Relaxed structures from a DFT study of a vacancy of Zr in free-standing monolayer ZrNCl (β)

They can include metastable forms and reference structures, such as a clean host or a free molecule. Learned potentials proposed many of the starting structures, and made any amorphous part.

A slab (Cl54N54Zr53, charge +2), relaxed in r2SCAN+rVV10:
161
Lattice="16.2167 9.3627 0 -16.2167 9.3627 0 0 0 22" pbc="T T F"
Cl -3.804 2.196 7.744
Cl 3.65 2.125 8.002
Cl -8.963 5.175 8.026
Cl 1.777 5.228 7.993
Cl 5.412 5.224 8.014
Cl 8.997 5.212 8.016
Cl -10.774 8.301 7.994
Cl -7.184 8.303 8.026
Cl -3.601 8.304 8.029
Cl -0.015 8.327 8.016
Cl 3.612 8.333 8.017
Cl 7.224 8.329 8.029
Cl -8.989 11.441 8.013
Cl -5.411 11.43 8.017
Cl -1.818 11.425 8.014
Cl 1.814 11.426 8.012
Cl 5.434 11.432 8.026
Cl -0.015 14.502 8.001
Cl 3.642 14.543 7.994
Cl -3.64 14.572 7.991
Cl 0.041 1.96 8.065
Cl -1.827 5.106 8.058
Cl -5.389 5.193 8.051
Cl 10.883 8.393 8.057
Cl 9.025 11.433 8.05
Cl -1.677 17.713 8.062
Cl -14.621 8.443 8.226
Zr -2.174 1.256 9.219
Zr -7.214 4.165 9.836
Zr 0.011 4.201 9.799
Zr 3.636 4.216 9.804
Zr -12.556 7.25 9.794
Zr -8.987 7.271 9.815
Zr -5.416 7.302 9.831
Zr -1.8 7.321 9.823
Zr 1.808 7.311 9.799
Zr 5.405 7.292 9.82
Zr 8.976 7.261 9.822
Zr -10.742 10.402 9.809
Zr -7.2 10.399 9.819
Zr -3.612 10.398 9.82
Zr 0.002 10.409 9.816
Zr 3.611 10.398 9.819
Zr 7.185 10.402 9.831
Zr -14.195 10.503 9.828
Zr -9.014 13.519 9.816
Zr -5.428 13.503 9.799
Zr -1.833 13.468 9.802
Zr 1.837 13.465 9.808
Zr 5.427 13.51 9.815
Zr 0.024 16.405 9.827
Zr -3.634 16.614 9.798
Zr -3.645 4.231 9.875
Zr 10.73 10.404 9.874
N 1.8 3.217 10.219
N 10.796 6.234 10.25
N -12.522 9.348 10.209
N 1.861 15.533 10.208
N -1.886 15.558 10.216
N -1.873 2.937 10.311
N -5.378 3.105 10.298
N 5.407 3.126 10.267
N -10.772 6.219 10.259
N -7.189 6.225 10.295
N 7.197 6.238 10.281
N -3.605 6.267 10.294
N -0.001 6.259 10.252
N 3.601 6.269 10.27
N -8.98 9.345 10.277
N -5.404 9.362 10.289
N -1.804 9.373 10.281
N 1.802 9.375 10.273
N 5.407 9.361 10.289
N 8.987 9.351 10.293
N 12.736 9.519 10.311
N -7.218 12.477 10.273
N -3.629 12.472 10.269
N -0.004 12.48 10.266
N 3.634 12.467 10.276
N 7.231 12.476 10.295
N -0.339 0.194 11.037
N -1.112 0.643 11.709
N 1.934 1.121 11.823
N -0.003 16.489 11.82
N -0.043 4.21 11.921
N -12.582 7.265 11.913
N 12.549 7.295 11.919
N -7.177 4.143 12.004
N -3.578 4.201 12.005
N 3.604 4.175 11.969
N 7.2 4.156 11.986
N -8.992 7.27 11.984
N -5.406 7.292 12.006
N -1.796 7.303 11.988
N 1.8 7.301 11.971
N 5.4 7.28 11.992
N 8.994 7.266 11.987
N -10.793 10.399 11.978
N -7.206 10.403 11.993
N -3.605 10.409 11.992
N 0.001 10.413 11.985
N 3.605 10.402 11.993
N 7.198 10.399 12.006
N 10.788 10.361 12.005
N -5.423 13.516 11.97
N -1.813 13.518 11.967
N 1.815 13.51 11.977
N 5.424 13.515 11.984
Zr 1.808 3.102 12.41
Zr -10.803 6.237 12.44
Zr 3.598 6.244 12.449
Zr 0.018 6.3 12.433
Zr -12.635 9.346 12.427
Zr -10.822 12.469 12.439
Zr -3.608 12.487 12.448
Zr 0.007 12.501 12.438
Zr -5.446 15.56 12.432
Zr -1.783 15.609 12.408
Zr 1.806 15.632 12.426
Zr -5.407 3.122 12.464
Zr -1.746 3.269 12.48
Zr -7.207 6.245 12.467
Zr 7.184 6.223 12.457
Zr -3.607 6.299 12.472
Zr 12.512 9.24 12.477
Zr 8.959 9.336 12.471
Zr -9.013 9.355 12.458
Zr -5.411 9.379 12.466
Zr -1.797 9.393 12.457
Zr 1.803 9.383 12.451
Zr 5.388 9.359 12.466
Zr -7.224 12.472 12.451
Zr 3.608 12.49 12.457
Zr 7.205 12.481 12.467
Cl -0.078 2.089 14.028
Cl 14.37 8.385 14.025
Cl -3.431 1.98 14.094
Cl -14.312 8.262 14.132
Cl 3.566 2.08 14.21
Cl -8.985 5.187 14.243
Cl -1.785 5.217 14.244
Cl 1.763 5.198 14.207
Cl 5.389 5.194 14.238
Cl -10.795 8.306 14.218
Cl 0.002 8.329 14.24
Cl 3.592 8.316 14.244
Cl 10.807 8.3 14.242
Cl -9.015 11.442 14.241
Cl 1.8 11.45 14.241
Cl -5.406 11.458 14.243
Cl -1.804 11.463 14.237
Cl -7.212 14.56 14.24
Cl -3.62 14.6 14.205
Cl -0.019 14.597 14.209
Cl 3.625 14.559 14.218
Cl -5.367 5.17 14.255
Cl -7.199 8.316 14.251
Cl -3.595 8.332 14.256
Cl 7.205 8.31 14.256
Cl 5.415 11.44 14.251
Cl 9.055 11.425 14.255

A slab (Cl54N54Zr53), relaxed in r2SCAN+rVV10:
161
Lattice="16.2167 9.3627 0 -16.2167 9.3627 0 0 0 22" pbc="T T F"
Cl -3.677 2.176 7.788
Cl 0.015 2.101 7.873
Cl 3.575 2.095 7.94
Cl -8.982 5.188 7.92
Cl -5.391 5.209 7.933
Cl -1.815 5.175 7.948
Cl 1.779 5.24 7.909
Cl 5.388 5.21 7.915
Cl 8.984 5.194 7.905
Cl -10.815 8.308 7.911
Cl -7.207 8.315 7.921
Cl -3.606 8.327 7.925
Cl -0.008 8.35 7.923
Cl 3.608 8.339 7.921
Cl 7.212 8.328 7.917
Cl 10.829 8.341 7.905
Cl -9.028 11.436 7.916
Cl -5.421 11.434 7.916
Cl -1.809 11.444 7.931
Cl 1.809 11.446 7.933
Cl 5.425 11.439 7.926
Cl 9.029 11.447 7.927
Cl -3.621 14.555 7.902
Cl 3.617 14.556 7.92
Cl -1.718 17.682 7.945
Cl -0.004 14.544 7.966
Cl 1.597 17.765 8.102
Zr -1.932 1.2 9.39
Zr -7.203 4.162 9.732
Zr 0.003 4.217 9.719
Zr 3.599 4.188 9.726
Zr 7.184 4.153 9.721
Zr -9.008 7.275 9.727
Zr -5.419 7.3 9.731
Zr -1.805 7.326 9.734
Zr 1.809 7.318 9.722
Zr 5.403 7.288 9.727
Zr 8.993 7.269 9.711
Zr -10.821 10.393 9.731
Zr -7.23 10.4 9.727
Zr -3.619 10.411 9.733
Zr 0.003 10.424 9.743
Zr 3.618 10.411 9.736
Zr 7.215 10.401 9.732
Zr 10.803 10.398 9.732
Zr -5.431 13.511 9.713
Zr -1.82 13.5 9.745
Zr 5.422 13.519 9.732
Zr -3.62 16.623 9.69
Zr 3.618 16.63 9.741
Zr 1.839 1.091 9.785
Zr -3.624 4.21 9.754
Zr 1.822 13.504 9.753
Zr 0 16.502 9.878
N 1.764 3.191 10.149
N 10.788 6.228 10.146
N -12.61 9.353 10.142
N 12.669 9.413 10.129
N -5.375 3.12 10.185
N 5.383 3.12 10.174
N -10.783 6.224 10.175
N -7.199 6.231 10.186
N 7.195 6.237 10.172
N -3.609 6.269 10.187
N 0 6.29 10.169
N 3.597 6.259 10.179
N -9.022 9.353 10.18
N -5.421 9.37 10.185
N -1.808 9.387 10.191
N 1.808 9.387 10.189
N 5.42 9.364 10.187
N 9.024 9.359 10.173
N -7.235 12.476 10.171
N -3.631 12.48 10.181
N -0.001 12.488 10.203
N 3.629 12.477 10.191
N 7.231 12.478 10.184
N -1.874 15.567 10.176
N 1.852 15.562 10.182
N -1.82 3.052 10.252
N 15.846 9.417 10.525
N 14.878 9.549 11.273
N 1.88 1.112 11.783
N 12.545 7.274 11.832
N -7.175 4.144 11.897
N -3.593 4.212 11.906
N 3.583 4.168 11.886
N 7.181 4.156 11.887
N -0.027 4.255 11.866
N -12.573 7.267 11.868
N -8.993 7.275 11.893
N -5.416 7.296 11.902
N -1.808 7.312 11.901
N 1.81 7.311 11.894
N 5.4 7.28 11.895
N 8.993 7.274 11.876
N -10.831 10.395 11.895
N -7.229 10.403 11.895
N -3.621 10.406 11.902
N 0.001 10.409 11.912
N 3.623 10.399 11.906
N 7.231 10.395 11.898
N 10.865 10.364 11.875
N -5.439 13.516 11.879
N -1.824 13.497 11.912
N 1.824 13.491 11.923
N 5.434 13.512 11.898
N 0.003 16.38 11.882
Zr 1.773 3.086 12.33
Zr 5.372 3.105 12.343
Zr 7.191 6.231 12.345
Zr 10.778 6.222 12.33
Zr 12.696 9.247 12.284
Zr 9.034 9.347 12.341
Zr -7.237 12.479 12.345
Zr 10.834 12.462 12.339
Zr -1.751 3.289 12.374
Zr -10.804 6.241 12.352
Zr -7.207 6.237 12.357
Zr 3.597 6.239 12.353
Zr -3.617 6.293 12.363
Zr 0.015 6.315 12.352
Zr -12.681 9.35 12.354
Zr -9.037 9.357 12.355
Zr -5.428 9.379 12.358
Zr -1.808 9.395 12.364
Zr 1.814 9.388 12.363
Zr 5.419 9.359 12.358
Zr -3.624 12.489 12.358
Zr 0.002 12.5 12.373
Zr 3.623 12.484 12.37
Zr 7.224 12.476 12.354
Zr -1.79 15.601 12.389
Zr 1.811 15.604 12.407
Cl -0.159 1.978 13.845
Cl -3.432 1.989 13.992
Cl 3.555 2.088 14.147
Cl 1.767 5.208 14.145
Cl 5.387 5.198 14.15
Cl 8.985 5.201 14.145
Cl -10.776 8.311 14.149
Cl 7.222 8.313 14.15
Cl 10.822 8.322 14.108
Cl 14.265 8.271 14.103
Cl 9.075 11.423 14.145
Cl -3.666 14.554 14.145
Cl 1.935 17.604 14.124
Cl -8.972 5.185 14.155
Cl -5.378 5.18 14.159
Cl -1.8 5.239 14.167
Cl -7.205 8.319 14.158
Cl -3.614 8.333 14.168
Cl 0 8.336 14.168
Cl 3.611 8.317 14.16
Cl -9.031 11.445 14.152
Cl -5.433 11.447 14.156
Cl -1.823 11.432 14.17
Cl 1.818 11.422 14.175
Cl 5.443 11.427 14.163
Cl -0.014 14.498 14.212
Cl 3.662 14.527 14.169

A slab (Cl54N54Zr53, net moment 2 μB), relaxed in r2SCAN+rVV10:
161
Lattice="16.2167 9.3627 0 -16.2167 9.3627 0 0 0 22" pbc="T T F"
Cl -3.712 2.142 7.769
Cl 0.037 2.057 7.91
Cl -1.812 5.182 7.945
Cl 1.795 5.226 7.938
Cl -0.005 8.349 7.95
Cl 10.825 8.342 7.946
Cl -3.628 14.559 7.939
Cl -1.763 17.666 7.911
Cl 3.586 2.085 8.007
Cl -8.993 5.192 7.961
Cl -5.401 5.203 7.957
Cl 5.394 5.204 7.962
Cl 8.984 5.193 7.95
Cl -10.823 8.316 7.969
Cl -7.208 8.314 7.964
Cl -3.607 8.324 7.956
Cl 3.606 8.341 7.957
Cl 7.205 8.325 7.956
Cl -9.024 11.434 7.968
Cl -5.42 11.433 7.957
Cl 5.412 11.449 7.964
Cl 9.01 11.439 7.957
Cl -1.81 11.453 7.963
Cl 1.802 11.462 7.968
Cl -0.013 14.578 8.008
Cl 3.603 14.578 7.969
Cl -14.63 8.447 8.176
Zr -1.978 1.142 9.342
Zr 0.005 4.196 9.72
Zr -3.631 16.623 9.722
Zr 7.187 4.149 9.771
Zr -7.206 4.16 9.763
Zr -3.612 4.19 9.76
Zr 3.606 4.184 9.776
Zr -12.607 7.279 9.802
Zr -9.008 7.275 9.774
Zr -5.411 7.288 9.766
Zr -1.801 7.313 9.752
Zr 1.805 7.312 9.753
Zr 5.397 7.29 9.766
Zr 8.984 7.266 9.753
Zr -10.815 10.393 9.791
Zr -7.222 10.393 9.772
Zr -3.615 10.407 9.766
Zr 0 10.428 9.771
Zr 3.605 10.421 9.772
Zr 7.2 10.405 9.767
Zr 10.782 10.396 9.761
Zr -5.43 13.506 9.753
Zr -1.82 13.512 9.777
Zr 1.808 13.533 9.792
Zr 5.413 13.527 9.774
Zr 1.853 1.105 9.907
Zr -0.03 16.57 9.908
N -1.826 3.032 10.173
N -5.38 3.106 10.201
N 5.391 3.119 10.231
N 1.775 3.194 10.204
N -10.789 6.229 10.224
N -7.197 6.228 10.221
N -3.599 6.246 10.208
N 7.191 6.236 10.215
N 10.788 6.229 10.188
N -0.001 6.269 10.187
N 3.595 6.263 10.215
N -9.012 9.35 10.229
N -12.599 9.352 10.224
N -5.411 9.358 10.222
N -1.805 9.38 10.215
N 1.801 9.387 10.217
N 5.407 9.371 10.222
N 9.008 9.357 10.209
N 12.68 9.43 10.177
N -7.228 12.472 10.217
N -3.626 12.481 10.216
N -0.006 12.497 10.231
N 3.613 12.493 10.229
N 7.225 12.481 10.221
N -1.878 15.592 10.205
N 1.818 15.599 10.224
N -0.377 0.219 10.619
N -1.166 0.679 11.482
N 1.95 1.151 11.904
N -7.166 4.138 11.926
N -3.548 4.152 11.906
N -0.043 4.213 11.864
N 3.602 4.184 11.939
N 7.194 4.159 11.937
N -12.578 7.262 11.927
N -8.986 7.268 11.938
N -5.395 7.273 11.933
N -1.803 7.301 11.916
N 1.794 7.306 11.919
N 5.399 7.289 11.933
N 8.992 7.274 11.917
N 12.547 7.294 11.865
N -7.209 10.396 11.939
N -3.612 10.405 11.933
N -0.004 10.416 11.937
N 3.609 10.409 11.939
N 7.22 10.398 11.933
N 10.846 10.36 11.907
N -5.43 13.519 11.919
N -1.823 13.514 11.939
N 5.429 13.511 11.938
N -0.022 16.463 11.905
N -10.803 10.399 11.956
N 1.809 13.519 11.956
Zr -1.698 3.143 12.326
Zr 12.643 9.262 12.329
Zr -5.367 3.099 12.359
Zr 1.795 3.108 12.414
Zr 5.385 3.111 12.401
Zr -10.805 6.238 12.399
Zr -7.195 6.23 12.389
Zr -3.588 6.245 12.379
Zr 7.188 6.234 12.388
Zr 10.777 6.222 12.368
Zr 0 6.281 12.367
Zr 3.593 6.25 12.391
Zr 9.013 9.348 12.379
Zr -12.648 9.359 12.44
Zr -9.017 9.353 12.404
Zr -5.409 9.361 12.392
Zr -1.804 9.384 12.388
Zr 1.801 9.384 12.39
Zr 5.405 9.367 12.392
Zr -7.226 12.474 12.39
Zr -3.616 12.489 12.391
Zr -0.001 12.507 12.401
Zr 3.609 12.496 12.404
Zr 7.224 12.479 12.389
Zr -1.794 15.618 12.415
Zr 1.788 15.637 12.44
Cl -3.411 1.97 14.018
Cl -0.062 2.173 14.07
Cl -1.797 5.192 14.149
Cl 14.304 8.332 14.07
Cl 3.617 2.12 14.231
Cl -8.962 5.175 14.192
Cl -5.351 5.152 14.175
Cl 1.767 5.24 14.177
Cl 5.4 5.218 14.196
Cl 8.999 5.208 14.186
Cl -14.277 8.243 14.185
Cl -10.756 8.302 14.206
Cl -7.181 8.305 14.197
Cl -3.596 8.313 14.188
Cl -0.01 8.328 14.186
Cl 3.599 8.327 14.191
Cl 7.218 8.321 14.188
Cl 10.82 8.323 14.151
Cl -8.999 11.447 14.202
Cl -5.412 11.445 14.192
Cl -1.819 11.44 14.196
Cl 1.803 11.433 14.202
Cl 5.434 11.43 14.197
Cl 9.079 11.421 14.175
Cl -0.027 14.533 14.231
Cl 3.649 14.527 14.206
Cl -3.655 14.575 14.178

A slab (Cl54N54Zr53, charge +1, net moment 1 μB), relaxed in r2SCAN+rVV10:
161
Lattice="16.2167 9.3627 0 -16.2167 9.3627 0 0 0 22" pbc="T T F"
Cl -3.714 2.184 7.772
Cl 0.02 2.053 7.936
Cl 3.603 2.105 7.979
Cl -1.823 5.144 8.007
Cl -8.974 5.181 7.977
Cl -5.389 5.2 7.994
Cl 1.777 5.234 7.955
Cl 5.399 5.215 7.969
Cl 8.994 5.205 7.966
Cl -10.797 8.304 7.959
Cl -7.197 8.311 7.977
Cl -3.604 8.319 7.981
Cl -0.012 8.34 7.974
Cl 3.61 8.335 7.974
Cl 7.22 8.328 7.978
Cl 10.863 8.369 7.986
Cl -9.012 11.439 7.969
Cl -5.416 11.435 7.972
Cl -1.812 11.441 7.981
Cl 1.81 11.439 7.98
Cl 5.429 11.435 7.981
Cl 9.031 11.439 7.991
Cl -0.008 14.534 8.003
Cl 3.627 14.55 7.965
Cl -3.625 14.568 7.955
Cl -1.694 17.698 8.012
Cl 1.595 17.78 8.167
Zr -2.046 1.227 9.311
Zr -3.624 16.619 9.748
Zr 1.916 1.111 9.815
Zr -7.209 4.163 9.786
Zr -3.635 4.222 9.816
Zr 0.005 4.21 9.76
Zr 3.614 4.198 9.768
Zr 7.192 4.154 9.772
Zr -8.999 7.273 9.775
Zr -5.419 7.303 9.783
Zr -1.803 7.325 9.782
Zr 1.809 7.314 9.765
Zr 5.404 7.288 9.777
Zr 8.987 7.265 9.771
Zr -10.788 10.396 9.774
Zr -7.217 10.4 9.776
Zr -3.616 10.407 9.781
Zr 0.002 10.418 9.786
Zr 3.614 10.404 9.783
Zr 7.201 10.401 9.785
Zr 10.767 10.402 9.807
Zr -5.428 13.508 9.761
Zr -1.824 13.489 9.785
Zr 1.83 13.486 9.79
Zr 5.424 13.514 9.778
Zr 3.637 16.622 9.776
Zr 0.017 16.459 9.879
N -5.375 3.111 10.242
N 5.392 3.122 10.224
N 1.775 3.199 10.187
N -10.777 6.221 10.223
N -7.194 6.228 10.242
N 7.197 6.237 10.23
N 10.797 6.234 10.204
N -3.608 6.269 10.242
N -0.001 6.275 10.213
N 3.598 6.261 10.228
N -9.004 9.349 10.232
N -12.574 9.35 10.181
N -5.414 9.368 10.239
N -1.806 9.382 10.241
N 1.805 9.381 10.236
N 5.414 9.36 10.241
N 9.009 9.355 10.236
N 12.702 9.47 10.218
N -7.227 12.478 10.226
N -3.629 12.479 10.231
N -0.003 12.485 10.243
N 3.632 12.471 10.239
N 7.232 12.476 10.242
N 1.859 15.548 10.208
N -1.877 15.571 10.209
N -1.845 2.993 10.288
N 15.868 9.509 10.679
N 14.974 9.673 11.424
N 1.903 1.11 11.809
N -0.036 4.235 11.896
N 3.588 4.167 11.93
N 7.187 4.155 11.939
N -12.575 7.264 11.899
N -8.991 7.273 11.942
N -1.803 7.307 11.948
N 1.805 7.305 11.936
N 5.399 7.277 11.947
N 8.995 7.269 11.934
N 12.552 7.292 11.88
N -10.815 10.396 11.94
N -7.219 10.404 11.946
N 10.834 10.359 11.943
N -5.433 13.519 11.928
N -1.819 13.507 11.95
N 5.431 13.511 11.945
N 0.004 16.415 11.877
N -7.174 4.143 11.952
N -3.59 4.21 11.956
N -5.412 7.296 11.955
N -3.614 10.409 11.951
N 0.001 10.41 11.954
N 3.616 10.398 11.954
N 7.217 10.395 11.954
N 1.822 13.495 11.959
Zr 1.784 3.087 12.371
Zr -1.749 3.288 12.431
Zr -10.802 6.238 12.402
Zr -7.207 6.241 12.414
Zr 3.596 6.237 12.404
Zr 7.187 6.226 12.404
Zr -3.614 6.298 12.419
Zr 0.016 6.308 12.395
Zr 12.614 9.246 12.387
Zr -12.661 9.345 12.397
Zr 9 9.341 12.409
Zr -9.027 9.356 12.409
Zr -5.421 9.381 12.414
Zr -1.803 9.394 12.415
Zr 1.809 9.384 12.412
Zr 5.405 9.356 12.415
Zr -10.838 12.466 12.394
Zr -7.233 12.477 12.401
Zr -3.617 12.489 12.409
Zr 0.005 12.499 12.414
Zr 3.619 12.484 12.42
Zr 7.216 12.477 12.413
Zr 10.822 12.473 12.404
Zr -5.441 15.575 12.385
Zr -1.781 15.602 12.418
Zr 1.812 15.61 12.434
Cl -0.145 1.984 13.893
Cl -3.435 1.99 14.046
Cl 14.288 8.304 14.108
Cl 1.924 17.61 14.14
Cl 3.554 2.082 14.182
Cl -8.976 5.185 14.202
Cl -5.374 5.176 14.208
Cl -1.793 5.228 14.21
Cl 1.759 5.196 14.179
Cl 5.385 5.194 14.196
Cl 8.994 5.201 14.195
Cl -10.782 8.308 14.188
Cl -7.202 8.319 14.207
Cl -3.606 8.333 14.214
Cl 0 8.331 14.208
Cl 3.602 8.312 14.205
Cl 7.216 8.31 14.204
Cl 10.82 8.316 14.173
Cl -9.025 11.444 14.199
Cl -1.815 11.444 14.209
Cl 1.812 11.43 14.214
Cl 5.432 11.429 14.211
Cl 9.067 11.423 14.201
Cl -5.422 11.453 14.203
Cl -0.013 14.532 14.228
Cl 3.65 14.537 14.203
Cl -3.65 14.574 14.182

A slab (Cl54N54Zr53, charge +2), relaxed in HSE06:
161
Lattice="16.2183 9.3637 0 -16.2183 9.3637 0 0 0 22" pbc="T T F"
Cl 3.632 2.13 7.844
Cl 0.012 2.027 7.881
Cl -3.687 2.13 7.859
Cl -8.976 5.186 7.939
Cl -1.813 5.185 7.934
Cl 1.793 5.217 7.908
Cl 5.398 5.211 7.935
Cl 8.984 5.208 7.937
Cl -10.844 8.337 7.918
Cl -7.221 8.311 7.944
Cl -3.628 8.316 7.938
Cl -0.012 8.346 7.917
Cl 3.618 8.332 7.926
Cl 7.236 8.324 7.947
Cl -9.034 11.44 7.937
Cl -5.441 11.431 7.933
Cl -1.838 11.434 7.917
Cl 1.817 11.434 7.91
Cl 5.445 11.433 7.933
Cl -0.024 14.496 7.895
Cl 3.647 14.549 7.885
Cl -3.656 14.578 7.912
Cl -5.404 5.187 7.965
Cl 10.924 8.396 7.998
Cl 9.052 11.431 7.976
Cl -1.644 17.769 8.036
Cl 1.617 17.766 8.015
Zr -1.947 1.193 9.453
Zr 1.963 1.151 9.532
Zr 0.01 4.242 9.676
Zr 3.615 4.217 9.724
Zr 7.19 4.157 9.729
Zr -9 7.27 9.724
Zr -5.422 7.291 9.744
Zr -1.817 7.326 9.715
Zr 1.807 7.332 9.704
Zr 5.409 7.296 9.73
Zr 8.985 7.269 9.745
Zr -10.792 10.406 9.728
Zr -7.225 10.396 9.731
Zr -3.633 10.4 9.725
Zr -0.01 10.415 9.71
Zr 3.62 10.404 9.716
Zr 7.214 10.403 9.739
Zr -5.442 13.506 9.712
Zr -1.848 13.47 9.704
Zr 1.833 13.463 9.695
Zr 5.43 13.51 9.711
Zr 0.014 16.4 9.705
Zr -3.633 16.62 9.74
Zr 3.637 16.611 9.671
Zr -7.204 4.157 9.752
Zr -3.63 4.216 9.768
Zr 10.796 10.411 9.807
N 1.809 3.151 10.14
N -0.002 6.286 10.141
N -12.657 9.409 10.128
N -0.011 12.484 10.15
N 1.871 15.539 10.082
N -1.887 15.557 10.11
N 5.417 15.593 10.147
N -1.834 3.123 10.156
N 5.372 3.116 10.175
N -7.208 6.231 10.196
N 7.193 6.233 10.188
N 10.789 6.228 10.166
N -3.608 6.264 10.193
N 3.597 6.269 10.173
N -9.029 9.355 10.178
N -5.429 9.36 10.19
N -1.82 9.386 10.169
N 1.804 9.393 10.162
N 5.417 9.365 10.184
N 9.016 9.356 10.204
N -7.242 12.474 10.177
N -3.644 12.475 10.169
N 3.634 12.475 10.161
N 7.233 12.479 10.192
N 10.834 12.466 10.227
N 12.766 9.493 10.318
N 0.365 0.729 11.085
N -0.784 1.17 11.336
N 1.49 1.06 11.696
N 0.001 16.487 11.678
N 0.004 4.257 11.802
N -12.594 7.295 11.783
N 12.538 7.256 11.844
N 1.807 13.512 11.846
N 7.167 4.143 11.879
N -7.179 4.151 11.903
N -3.557 4.173 11.906
N 3.57 4.183 11.877
N -9.014 7.272 11.872
N -5.412 7.282 11.898
N -1.804 7.317 11.865
N 1.798 7.324 11.856
N 5.397 7.287 11.884
N 8.985 7.263 11.89
N -10.871 10.373 11.866
N -7.239 10.392 11.885
N -3.626 10.409 11.879
N -0.009 10.418 11.862
N 3.609 10.413 11.872
N 7.205 10.404 11.895
N 10.792 10.363 11.935
N -5.445 13.501 11.867
N -1.821 13.519 11.852
N 5.424 13.524 11.863
Zr 5.368 3.105 12.322
Zr -1.667 3.203 12.332
Zr 1.749 3.209 12.335
Zr 7.177 6.224 12.343
Zr -3.598 6.268 12.349
Zr 0.001 6.336 12.314
Zr 3.593 6.274 12.332
Zr -12.691 9.294 12.279
Zr -9.044 9.348 12.334
Zr -5.425 9.368 12.346
Zr -1.813 9.399 12.328
Zr 1.799 9.403 12.323
Zr 5.395 9.372 12.342
Zr -7.244 12.463 12.334
Zr -3.619 12.487 12.331
Zr -0.005 12.503 12.304
Zr 3.607 12.497 12.325
Zr 7.214 12.486 12.347
Zr -5.459 15.545 12.332
Zr -1.774 15.62 12.286
Zr 1.777 15.623 12.281
Zr 5.408 15.595 12.311
Zr -5.385 3.124 12.361
Zr -7.209 6.241 12.35
Zr 12.498 9.207 12.421
Zr 8.967 9.344 12.361
Cl 14.411 8.425 13.866
Cl -3.37 1.967 13.971
Cl 3.434 2.013 14.007
Cl -14.339 8.278 13.984
Cl 0.001 2.361 14.122
Cl -9.011 5.202 14.119
Cl -5.371 5.177 14.138
Cl -1.772 5.237 14.095
Cl 5.364 5.181 14.118
Cl 1.784 5.256 14.094
Cl -10.866 8.317 14.074
Cl -7.233 8.316 14.127
Cl -3.603 8.332 14.125
Cl 3.591 8.336 14.118
Cl 7.19 8.311 14.136
Cl -0.003 8.352 14.113
Cl -9.079 11.425 14.113
Cl -5.433 11.444 14.121
Cl 9.04 11.436 14.144
Cl -1.811 11.463 14.108
Cl 1.797 11.465 14.106
Cl 5.407 11.454 14.121
Cl -7.243 14.538 14.124
Cl -3.624 14.577 14.094
Cl -0.011 14.606 14.078
Cl 3.612 14.58 14.075
Cl 10.778 8.27 14.156
